Relaxed crystal structures

FeV2Se4 (I41md), relaxed in r2SCAN:
{"group": "I4_1md", "cell": {"a": 7.376, "c": 10.828}, "sites": [["Fe", "4a", 0, 0, 0], ["V", "8b", 0, 0.2314, 0.6132], ["Se", "8b", 0, 0.2301, 0.3745], ["Se", "8b", 0, 0.2482, 0.8528]]}

FeV2Se4 (Cm), relaxed in r2SCAN:
{"group": "Cm", "cell": {"a": 13.196, "b": 3.61, "c": 6.336, "beta": 116.96}, "sites": [["V", "2a", 0, 0, 0], ["Fe", "2a", 0.2584, 0, 0.3252], ["V", "2a", 0.7425, 0, 0.7043], ["Se", "2a", 0.1112, 0, 0.4566], ["Se", "2a", 0.8883, 0, 0.5587], ["Se", "2a", 0.3632, 0, 0.0249], ["Se", "2a", 0.6372, 0, 0.9835]]}

FeNb2Se4 (Cm), relaxed in r2SCAN:
{"group": "Cm", "cell": {"a": 13.977, "b": 3.531, "c": 6.526, "beta": 117.28}, "sites": [["Nb", "2a", 0, 0, 0], ["Fe", "2a", 0.2437, 0, 0.3593], ["Nb", "2a", 0.741, 0, 0.6983], ["Se", "2a", 0.0975, 0, 0.4633], ["Se", "2a", 0.8798, 0, 0.5502], ["Se", "2a", 0.3632, 0, 0.0311], ["Se", "2a", 0.6415, 0, 0.9997]]}

FeV2Se4 (Cm), relaxed in HSE06:
{"group": "Cm", "cell": {"a": 13.176, "b": 3.638, "c": 6.362, "beta": 116.76}, "sites": [["V", "2a", 0, 0, 0], ["Fe", "2a", 0.2641, 0, 0.3249], ["V", "2a", 0.7424, 0, 0.7065], ["Se", "2a", 0.1146, 0, 0.4501], ["Se", "2a", 0.8921, 0, 0.5591], ["Se", "2a", 0.3649, 0, 0.0238], ["Se", "2a", 0.6384, 0, 0.9839]]}
